Relaxed structures: amorphous Zr0.9Ge0.1O2 on GaN

The learned potential PET-MAD made the insulator by melting and quenching. DFT then relaxed each cell, the stacks only partly.

A periodic stack with two interfaces, and hydrogen caps where the channel is cut (Ga120Ge4H18N120O81Zr32), relaxed in r2SCAN:
375
Lattice="9.5674 5.5237 0 -9.5674 5.5237 0 0 0 45.0696" pbc="T T T"
Ga -0.032 5.516 0.03
Ga 3.193 5.536 0.032
Ga 4.78 2.771 0.056
Ga 1.587 2.749 0.331
N -0.028 1.849 0.639
N -7.978 4.623 0.573
N -4.769 4.593 0.628
N -1.601 4.583 0.637
N -3.204 7.324 0.641
N 6.389 7.345 0.614
N -0.033 7.353 0.638
N 3.164 7.382 0.649
N -1.606 10.098 0.634
N 1.591 4.607 0.65
N 4.772 4.63 0.674
N -6.388 7.34 0.654
Ga -0.026 1.832 2.613
Ga -7.972 4.607 2.551
Ga -4.776 4.602 2.57
Ga -1.603 4.6 2.581
Ga 1.595 4.624 2.631
Ga 4.787 4.613 2.601
Ga -6.361 7.349 2.624
Ga -3.181 7.354 2.575
Ga -0.01 7.372 2.579
Ga 3.187 7.376 2.586
Ga 6.378 7.361 2.567
Ga -1.601 10.118 2.572
N 0 0 3.237
N -4.784 2.762 3.237
N -1.595 2.762 3.237
N 1.595 2.762 3.237
N 4.784 2.762 3.237
N -6.378 5.524 3.237
N -3.189 5.524 3.237
N 0 5.524 3.237
N 3.189 5.524 3.237
N 6.378 5.524 3.237
N -1.595 8.286 3.237
N 1.595 8.286 3.237
Ga 0 0 5.194
Ga -4.784 2.762 5.194
Ga -1.595 2.762 5.194
Ga 1.595 2.762 5.194
Ga 4.784 2.762 5.194
Ga -6.378 5.524 5.194
Ga -3.189 5.524 5.194
Ga 0 5.524 5.194
Ga 3.189 5.524 5.194
Ga 6.378 5.524 5.194
Ga -1.595 8.286 5.194
Ga 1.595 8.286 5.194
N -3.189 1.841 5.835
N 0 1.841 5.835
N 3.189 1.841 5.835
N -7.973 4.603 5.835
N -4.784 4.603 5.835
N -1.595 4.603 5.835
N 1.595 4.603 5.835
N 4.784 4.603 5.835
N 7.973 4.603 5.835
N -3.189 7.365 5.835
N 0 7.365 5.835
N 3.189 7.365 5.835
Ga -3.189 1.841 7.792
Ga 0 1.841 7.792
Ga 3.189 1.841 7.792
Ga -7.973 4.603 7.792
Ga -4.784 4.603 7.792
Ga -1.595 4.603 7.792
Ga 1.595 4.603 7.792
Ga 4.784 4.603 7.792
Ga 7.973 4.603 7.792
Ga -3.189 7.365 7.792
Ga 0 7.365 7.792
Ga 3.189 7.365 7.792
N 0 0 8.432
N -4.784 2.762 8.432
N -1.595 2.762 8.432
N 1.595 2.762 8.432
N 4.784 2.762 8.432
N -6.378 5.524 8.432
N -3.189 5.524 8.432
N 0 5.524 8.432
N 3.189 5.524 8.432
N 6.378 5.524 8.432
N -1.595 8.286 8.432
N 1.595 8.286 8.432
Ga 0 0 10.389
Ga -4.784 2.762 10.389
Ga -1.595 2.762 10.389
Ga 1.595 2.762 10.389
Ga 4.784 2.762 10.389
Ga -6.378 5.524 10.389
Ga -3.189 5.524 10.389
Ga 0 5.524 10.389
Ga 3.189 5.524 10.389
Ga 6.378 5.524 10.389
Ga -1.595 8.286 10.389
Ga 1.595 8.286 10.389
N -3.189 1.841 11.029
N 0 1.841 11.029
N 3.189 1.841 11.029
N -7.973 4.603 11.029
N -4.784 4.603 11.029
N -1.595 4.603 11.029
N 1.595 4.603 11.029
N 4.784 4.603 11.029
N 7.973 4.603 11.029
N -3.189 7.365 11.029
N 0 7.365 11.029
N 3.189 7.365 11.029
H -3.189 1.841 12.049
H 0 1.841 12.049
H 3.189 1.841 12.049
H -7.973 4.603 12.049
H -1.595 4.603 12.049
H 4.784 4.603 12.049
H -3.189 7.365 12.049
H 0 7.365 12.049
H 3.189 7.365 12.049
H -3.189 1.841 16.009
H 0 1.841 16.009
H 3.189 1.841 16.009
H -7.973 4.603 16.009
H -1.595 4.603 16.009
H 4.784 4.603 16.009
H -3.189 7.365 16.009
H 0 7.365 16.009
H 3.189 7.365 16.009
N -3.189 1.841 17.029
N 0 1.841 17.029
N 3.189 1.841 17.029
N -7.973 4.603 17.029
N -4.784 4.603 17.029
N -1.595 4.603 17.029
N 1.595 4.603 17.029
N 4.784 4.603 17.029
N 7.973 4.603 17.029
N -3.189 7.365 17.029
N 0 7.365 17.029
N 3.189 7.365 17.029
Ga 0 0 17.669
Ga -4.784 2.762 17.669
Ga -1.595 2.762 17.669
Ga 1.595 2.762 17.669
Ga 4.784 2.762 17.669
Ga -6.378 5.524 17.669
Ga -3.189 5.524 17.669
Ga 0 5.524 17.669
Ga 3.189 5.524 17.669
Ga 6.378 5.524 17.669
Ga -1.595 8.286 17.669
Ga 1.595 8.286 17.669
N 0 0 19.626
N -4.784 2.762 19.626
N -1.595 2.762 19.626
N 1.595 2.762 19.626
N 4.784 2.762 19.626
N -6.378 5.524 19.626
N -3.189 5.524 19.626
N 0 5.524 19.626
N 3.189 5.524 19.626
N 6.378 5.524 19.626
N -1.595 8.286 19.626
N 1.595 8.286 19.626
Ga -3.189 1.841 20.266
Ga 0 1.841 20.266
Ga 3.189 1.841 20.266
Ga -7.973 4.603 20.266
Ga -4.784 4.603 20.266
Ga -1.595 4.603 20.266
Ga 1.595 4.603 20.266
Ga 4.784 4.603 20.266
Ga 7.973 4.603 20.266
Ga -3.189 7.365 20.266
Ga 0 7.365 20.266
Ga 3.189 7.365 20.266
N -3.189 1.841 22.223
N 0 1.841 22.223
N 3.189 1.841 22.223
N -7.973 4.603 22.223
N -4.784 4.603 22.223
N -1.595 4.603 22.223
N 1.595 4.603 22.223
N 4.784 4.603 22.223
N 7.973 4.603 22.223
N -3.189 7.365 22.223
N 0 7.365 22.223
N 3.189 7.365 22.223
Ga 0 0 22.863
Ga -4.784 2.762 22.863
Ga -1.595 2.762 22.863
Ga 1.595 2.762 22.863
Ga 4.784 2.762 22.863
Ga -6.378 5.524 22.863
Ga -3.189 5.524 22.863
Ga 0 5.524 22.863
Ga 3.189 5.524 22.863
Ga 6.378 5.524 22.863
Ga -1.595 8.286 22.863
Ga 1.595 8.286 22.863
N 0 0 24.82
N -4.784 2.762 24.82
N -1.595 2.762 24.82
N 1.595 2.762 24.82
N 4.784 2.762 24.82
N -6.378 5.524 24.82
N -3.189 5.524 24.82
N 0 5.524 24.82
N 3.189 5.524 24.82
N 6.378 5.524 24.82
N -1.595 8.286 24.82
N 1.595 8.286 24.82
Ga 1.6 4.599 25.447
Ga -3.191 1.844 25.501
Ga -0.004 1.844 25.459
Ga -4.779 4.603 25.501
Ga -1.592 4.608 25.468
Ga 4.79 4.6 25.459
Ga 7.969 4.606 25.46
Ga -6.379 7.363 25.465
Ga -3.188 7.367 25.474
Ga 0.007 7.369 25.461
Ga 3.192 7.38 25.462
Ga 1.585 10.116 25.469
N -0.011 1.858 27.392
N -1.563 4.635 27.425
N 1.641 4.596 27.385
N 4.804 4.593 27.412
N 7.955 4.612 27.393
N -6.381 7.342 27.418
N -3.182 7.382 27.423
N 0.022 7.361 27.404
N 3.211 7.409 27.394
N 1.557 10.091 27.418
N -3.18 1.855 27.492
N -4.766 4.619 27.492
Ga 1.593 2.764 28.041
Ga -6.423 5.498 28.023
Ga 0.064 5.53 27.998
Ga 9.536 5.533 28.032
Ga 3.225 5.558 27.97
Ga -4.793 8.274 28.043
Ga -1.571 8.29 28.039
Ga -1.559 2.805 28.065
Ga 6.384 5.504 28.076
Ga -3.145 5.556 28.109
Ga 1.597 8.255 28.105
Ga -4.792 2.771 28.157
O 1.472 2.571 29.845
O 3.354 5.73 29.786
O -1.324 8.475 29.823
O -0.14 0.121 29.856
O 4.694 2.762 29.909
O -1.667 3.065 29.937
O -6.755 5.304 29.862
O 0.361 5.503 29.854
O -2.899 5.784 29.929
O -4.715 2.777 30.039
O 6.334 5.522 29.981
O 1.805 7.986 29.965
Ge 1.814 6.35 30.827
Zr -3.071 1.882 30.941
Zr 1.452 1.036 30.984
Zr 4.546 4.498 31.177
Zr -1.039 4.758 31.225
Zr -1.186 9.787 31.197
Zr -6.457 3.869 31.315
Zr -4.126 6.79 31.259
O 2.511 4.864 31.698
O -4.615 4.798 31.803
O -3.268 8.831 31.803
O 0.888 9.912 31.806
O -6.245 6.913 31.883
O 7.98 6.273 32.039
O 2.878 7.528 32.123
O 0.462 6.234 32.22
O 5.207 6.285 32.27
O -2.153 5.99 32.383
O -2.374 3.242 32.48
O 0.144 3.599 32.562
O 1.004 1.17 33.088
O 4.257 3.9 33.141
O -1.074 8.789 33.113
O -6.753 4.546 33.305
Ge 4.077 7.081 33.383
Zr -0.831 1.964 33.477
Zr 1.86 4.459 33.518
O -4.264 6.8 33.472
Zr -3.576 4.607 33.572
Zr -0.737 6.806 33.938
Zr -3.508 8.652 33.864
Zr 0.742 9.884 33.946
O -4.579 2.905 33.985
Zr -6.491 6.475 33.988
O 3.044 6.047 34.331
O 8.678 5.571 34.679
O 2.442 2.918 34.796
O -2.03 5.129 34.776
O 0.567 5.369 34.833
O 0.822 8.037 34.843
O -2.213 7.74 35.223
O -7.861 5.489 35.433
O -0.865 2.627 35.487
O -5.441 6.158 35.682
O 5.112 3.379 35.752
O 6.379 6.54 36.07
Zr 1.954 6.747 36.147
Ge 3.415 3.504 36.201
O 3.7 7.782 36.186
Zr -1.174 0.876 36.471
Zr -1.092 4.576 36.544
O 2.737 4.962 36.813
Ge 5.282 7.629 36.887
O -3.209 3.507 37.222
Zr -6.77 5.895 37.195
O 0.175 6.022 37.161
Zr -3.001 7.805 37.189
O 2.926 2.428 37.468
O -2.349 5.848 37.57
O 0.573 0.588 37.785
O -1.445 8.72 37.901
O -5.819 4.297 37.986
O -0.041 3.608 38.123
O 7.66 5.86 38.327
O -4.54 6.704 38.342
O 2.131 6.967 38.278
O 5.377 3.734 38.368
O 4.897 7.089 38.549
Zr -3.837 4.872 38.723
Zr 1.115 5.294 38.864
Zr 5.958 5.478 39.343
Zr -0.523 9.97 39.251
Zr 0.821 2.076 39.38
Zr 3.04 8.438 39.407
O -6.949 6.688 39.543
Zr 4.005 2.697 39.553
O 2.177 3.761 39.712
O 1.242 9.137 39.671
O -0.034 0.554 40.436
O -5.135 4.158 40.422
O -2.71 4.962 40.48
O 7.487 4.374 40.579
O 0.237 5.775 40.643
O 4.779 4.57 40.828
O -0.45 2.933 40.909
O 6.328 6.878 40.904
O 3.075 7.042 40.956
O -4.359 7.318 41.012
Zr -1.269 4.528 41.823
Zr -1.339 1.147 41.881
Zr -4.592 5.44 41.889
Zr 4.739 6.53 42.149
Zr -3.389 8.921 42.124
Zr 1.481 6.54 42.214
O -1.597 2.85 43.144
O -2.982 5.297 43.142
O 0.06 5.374 43.246
O 6.265 5.429 43.167
O -5.987 5.574 43.212
O 3.053 5.69 43.244
O 1.329 8.118 43.244
O 4.807 8.131 43.24
O -1.894 8.265 43.198
O -0.331 0.281 43.269
O 4.749 2.954 43.358
Ga -1.621 2.768 45
Ga -6.353 5.504 44.987
Ga -3.178 5.501 45.007
Ga 6.384 5.494 45.049
Ga 9.531 5.511 45.017
Ga -1.625 8.261 44.995
Ga 1.559 8.29 45.05
Ga 4.778 8.283 45.061

A periodic stack with two interfaces, and hydrogen caps where the channel is cut (Ga120Ge4H18N120O81Zr32), relaxed in r2SCAN:
375
Lattice="9.5674 5.5237 0 -9.5674 5.5237 0 0 0 44.6791" pbc="T T T"
Ga -1.504 2.811 0.012
Ga 1.649 2.742 0.081
Ga -3.14 5.509 0.098
Ga 3.197 5.512 0.299
N 1.566 10.137 0.548
N -3.134 1.839 0.58
N 0.044 1.823 0.636
N 4.789 4.546 0.582
N -6.33 7.314 0.626
N -3.157 7.383 0.624
N 0.06 7.38 0.634
N 3.237 7.378 0.596
N -1.577 10.105 0.631
N -4.773 4.603 0.662
N -1.533 4.624 0.717
N 1.608 4.591 0.691
Ga -7.985 4.612 2.537
Ga -3.179 1.844 2.558
Ga 0.001 1.83 2.583
Ga -4.787 4.608 2.596
Ga -1.585 4.606 2.623
Ga 1.577 4.596 2.64
Ga 4.803 4.58 2.595
Ga -6.363 7.353 2.577
Ga -3.183 7.374 2.572
Ga 0.005 7.371 2.574
Ga 3.192 7.39 2.602
Ga -1.582 10.121 2.568
N 0 0 3.237
N -4.784 2.762 3.237
N -1.595 2.762 3.237
N 1.595 2.762 3.237
N 4.784 2.762 3.237
N -6.378 5.524 3.237
N -3.189 5.524 3.237
N 0 5.524 3.237
N 3.189 5.524 3.237
N 6.378 5.524 3.237
N -1.595 8.286 3.237
N 1.595 8.286 3.237
Ga 0 0 5.194
Ga -4.784 2.762 5.194
Ga -1.595 2.762 5.194
Ga 1.595 2.762 5.194
Ga 4.784 2.762 5.194
Ga -6.378 5.524 5.194
Ga -3.189 5.524 5.194
Ga 0 5.524 5.194
Ga 3.189 5.524 5.194
Ga 6.378 5.524 5.194
Ga -1.595 8.286 5.194
Ga 1.595 8.286 5.194
N -3.189 1.841 5.835
N 0 1.841 5.835
N 3.189 1.841 5.835
N -7.973 4.603 5.835
N -4.784 4.603 5.835
N -1.595 4.603 5.835
N 1.595 4.603 5.835
N 4.784 4.603 5.835
N 7.973 4.603 5.835
N -3.189 7.365 5.835
N 0 7.365 5.835
N 3.189 7.365 5.835
Ga -3.189 1.841 7.792
Ga 0 1.841 7.792
Ga 3.189 1.841 7.792
Ga -7.973 4.603 7.792
Ga -4.784 4.603 7.792
Ga -1.595 4.603 7.792
Ga 1.595 4.603 7.792
Ga 4.784 4.603 7.792
Ga 7.973 4.603 7.792
Ga -3.189 7.365 7.792
Ga 0 7.365 7.792
Ga 3.189 7.365 7.792
N 0 0 8.432
N -4.784 2.762 8.432
N -1.595 2.762 8.432
N 1.595 2.762 8.432
N 4.784 2.762 8.432
N -6.378 5.524 8.432
N -3.189 5.524 8.432
N 0 5.524 8.432
N 3.189 5.524 8.432
N 6.378 5.524 8.432
N -1.595 8.286 8.432
N 1.595 8.286 8.432
Ga 0 0 10.389
Ga -4.784 2.762 10.389
Ga -1.595 2.762 10.389
Ga 1.595 2.762 10.389
Ga 4.784 2.762 10.389
Ga -6.378 5.524 10.389
Ga -3.189 5.524 10.389
Ga 0 5.524 10.389
Ga 3.189 5.524 10.389
Ga 6.378 5.524 10.389
Ga -1.595 8.286 10.389
Ga 1.595 8.286 10.389
N -3.189 1.841 11.029
N 0 1.841 11.029
N 3.189 1.841 11.029
N -7.973 4.603 11.029
N -4.784 4.603 11.029
N -1.595 4.603 11.029
N 1.595 4.603 11.029
N 4.784 4.603 11.029
N 7.973 4.603 11.029
N -3.189 7.365 11.029
N 0 7.365 11.029
N 3.189 7.365 11.029
H -3.189 1.841 12.049
H 0 1.841 12.049
H 3.189 1.841 12.049
H -7.973 4.603 12.049
H -1.595 4.603 12.049
H 4.784 4.603 12.049
H -3.189 7.365 12.049
H 0 7.365 12.049
H 3.189 7.365 12.049
H -3.189 1.841 16.009
H 0 1.841 16.009
H 3.189 1.841 16.009
H -7.973 4.603 16.009
H -1.595 4.603 16.009
H 4.784 4.603 16.009
H -3.189 7.365 16.009
H 0 7.365 16.009
H 3.189 7.365 16.009
N -3.189 1.841 17.029
N 0 1.841 17.029
N 3.189 1.841 17.029
N -7.973 4.603 17.029
N -4.784 4.603 17.029
N -1.595 4.603 17.029
N 1.595 4.603 17.029
N 4.784 4.603 17.029
N 7.973 4.603 17.029
N -3.189 7.365 17.029
N 0 7.365 17.029
N 3.189 7.365 17.029
Ga 0 0 17.669
Ga -4.784 2.762 17.669
Ga -1.595 2.762 17.669
Ga 1.595 2.762 17.669
Ga 4.784 2.762 17.669
Ga -6.378 5.524 17.669
Ga -3.189 5.524 17.669
Ga 0 5.524 17.669
Ga 3.189 5.524 17.669
Ga 6.378 5.524 17.669
Ga -1.595 8.286 17.669
Ga 1.595 8.286 17.669
N 0 0 19.626
N -4.784 2.762 19.626
N -1.595 2.762 19.626
N 1.595 2.762 19.626
N 4.784 2.762 19.626
N -6.378 5.524 19.626
N -3.189 5.524 19.626
N 0 5.524 19.626
N 3.189 5.524 19.626
N 6.378 5.524 19.626
N -1.595 8.286 19.626
N 1.595 8.286 19.626
Ga -3.189 1.841 20.266
Ga 0 1.841 20.266
Ga 3.189 1.841 20.266
Ga -7.973 4.603 20.266
Ga -4.784 4.603 20.266
Ga -1.595 4.603 20.266
Ga 1.595 4.603 20.266
Ga 4.784 4.603 20.266
Ga 7.973 4.603 20.266
Ga -3.189 7.365 20.266
Ga 0 7.365 20.266
Ga 3.189 7.365 20.266
N -3.189 1.841 22.223
N 0 1.841 22.223
N 3.189 1.841 22.223
N -7.973 4.603 22.223
N -4.784 4.603 22.223
N -1.595 4.603 22.223
N 1.595 4.603 22.223
N 4.784 4.603 22.223
N 7.973 4.603 22.223
N -3.189 7.365 22.223
N 0 7.365 22.223
N 3.189 7.365 22.223
Ga 0 0 22.863
Ga -4.784 2.762 22.863
Ga -1.595 2.762 22.863
Ga 1.595 2.762 22.863
Ga 4.784 2.762 22.863
Ga -6.378 5.524 22.863
Ga -3.189 5.524 22.863
Ga 0 5.524 22.863
Ga 3.189 5.524 22.863
Ga 6.378 5.524 22.863
Ga -1.595 8.286 22.863
Ga 1.595 8.286 22.863
N 0 0 24.82
N -4.784 2.762 24.82
N -1.595 2.762 24.82
N 1.595 2.762 24.82
N 4.784 2.762 24.82
N -6.378 5.524 24.82
N -3.189 5.524 24.82
N 0 5.524 24.82
N 3.189 5.524 24.82
N 6.378 5.524 24.82
N -1.595 8.286 24.82
N 1.595 8.286 24.82
Ga 3.193 1.857 25.45
Ga -7.979 4.617 25.435
Ga -3.189 1.841 25.485
Ga -0.01 1.851 25.476
Ga -4.77 4.596 25.483
Ga -1.605 4.586 25.513
Ga 1.591 4.615 25.471
Ga 4.768 4.598 25.487
Ga 7.972 4.603 25.484
Ga -3.198 7.361 25.492
Ga -0.007 7.368 25.47
Ga 3.187 7.36 25.457
N -0.039 1.872 27.43
N 3.184 1.887 27.375
N -4.767 4.574 27.45
N 1.553 4.643 27.41
N 4.709 4.593 27.446
N -7.999 4.679 27.37
N 6.34 7.339 27.434
N -0.024 7.399 27.423
N 3.137 7.37 27.398
N -1.635 4.539 27.492
N 7.96 4.613 27.458
N -3.219 7.351 27.451
Ga -6.361 5.562 27.933
Ga 1.57 2.787 28.01
Ga 1.571 8.364 27.959
Ga -0.021 0.05 28.054
Ga 4.765 2.75 28.129
Ga -0.045 5.529 28.067
Ga 6.322 5.496 28.053
Ga 3.124 5.556 28.102
Ga 4.736 8.246 28.073
Ga -1.627 8.282 28.084
Ga -1.647 2.683 28.192
Ga -3.182 5.511 28.168
O -6.205 5.784 29.735
O 1.68 2.958 29.815
O -0.312 5.748 29.837
O 1.78 8.77 29.764
O 0.171 0.245 29.934
O 6.117 5.236 29.861
O 4.596 7.797 29.867
O -1.789 8.267 29.933
O -1.873 2.089 30
O -3.168 5.65 30.032
O 2.941 5.602 30.021
O 4.755 2.749 30.053
Zr 3.064 3.688 30.921
Zr -7.638 5.078 31.029
Zr 2.513 7.473 31.13
Ge -0.785 1.226 31.202
Zr -4.703 6.111 31.224
Zr 5.707 6.853 31.213
Zr -1.189 6.662 31.265
Zr -2.928 9.333 31.317
O -5.734 4.303 31.671
O 7.454 5.769 31.933
O 0.882 6.603 32.003
O -6.655 7.115 32.014
O 4.845 4.605 32.187
O -3.295 7.377 32.155
O 1.592 9.046 32.258
O 0.545 0.372 32.382
O -0.456 2.598 32.355
O -3.249 2.878 32.413
O -1.196 8.706 32.383
O 4.034 7.347 32.494
O 2.205 4.159 32.73
O -4.093 5.204 33.092
O -1.344 5.657 33.135
Ge -4.963 3.555 33.234
Zr 1.45 2.153 33.46
Zr 0.129 9.549 33.573
Zr -1.836 3.362 33.84
Zr 0.843 5.798 33.903
Zr 3.91 4.302 34.098
Zr -3.105 6.641 34.23
O -3.99 8.629 34.447
O -6.303 3.672 34.51
O 0.331 3.84 34.477
O 0.546 7.888 34.638
O 2.931 2.622 34.722
O 2.724 5.997 34.699
O -4.003 2.941 34.819
O 8.34 4.903 34.901
O -8.266 5.931 34.864
O -1.238 2.114 35.353
O -2.151 4.732 35.399
O 5.051 5.524 35.44
O -4.511 5.832 35.507
O -1.924 7.793 35.498
Zr 6.612 4.265 35.79
Zr 3.839 7.427 35.845
Zr -6.466 5.583 35.898
O 0.196 5.894 35.918
Ge -0.369 7.525 36.321
Zr -0.267 0.561 36.375
Zr -0.366 3.993 36.574
Zr -3.683 4.105 36.699
O -5.926 3.986 37.035
O 0.2 9.053 37.092
O 0.481 2.297 37.308
O -5.989 6.978 37.336
O 5.385 7.629 37.354
O 7.776 5.366 37.501
O 2.455 7.206 37.469
O -3.445 8.956 37.536
O -8.075 5.561 37.625
O -1.998 3.719 37.805
O -3.508 5.723 37.994
O -1.216 7.188 37.959
O 2.709 3.786 38.228
O 0.262 5 38.289
Zr -4.358 7.443 38.453
Zr 1.875 9.126 38.513
Zr 2.019 1.942 38.599
Zr 2.343 5.59 38.847
Zr -1.551 9.172 38.815
Zr -1.667 5.454 39.065
Zr 5.855 6.902 39.243
O 4.367 5.773 39.366
O 0.214 8.847 39.787
O -3.004 8.07 39.914
O -6.873 4.826 40.038
O -5.728 7.412 39.97
O -4.507 3.008 40.208
O 7.509 5.049 40.196
O 2.384 7.682 40.17
O 1.322 2.219 40.545
O -1.182 3.931 40.469
O -3.334 5.425 40.552
O 1.462 5.336 40.684
O -1.062 6.577 40.71
O -2.566 1.72 41.096
Zr 0.666 7.186 41.379
Zr 3.378 9.042 41.378
Zr -2.923 3.723 41.638
Zr 0.401 3.806 41.662
Zr -6.584 7.097 41.714
Zr -2.874 7.099 41.727
Ge 7.626 5.743 41.805
O -6.439 5.356 42.738
O 9.139 5.739 42.713
O -4.77 7.762 42.706
O 1.85 8.259 42.744
O -4.647 3.079 42.815
O -1.401 8.034 42.803
O 1.889 2.855 42.935
O -1.219 3.181 42.918
O 6.339 5.194 42.857
O 0.425 5.578 42.893
O -2.941 5.416 42.979
Ga 9.505 5.54 44.536
Ga -4.758 8.202 44.549
Ga -4.715 2.792 44.626
Ga -6.358 5.471 44.623
Ga 6.405 5.488 44.645
Ga -1.539 8.276 44.619
Ga 1.619 8.295 44.595
Ga 0.019 5.548 44.671
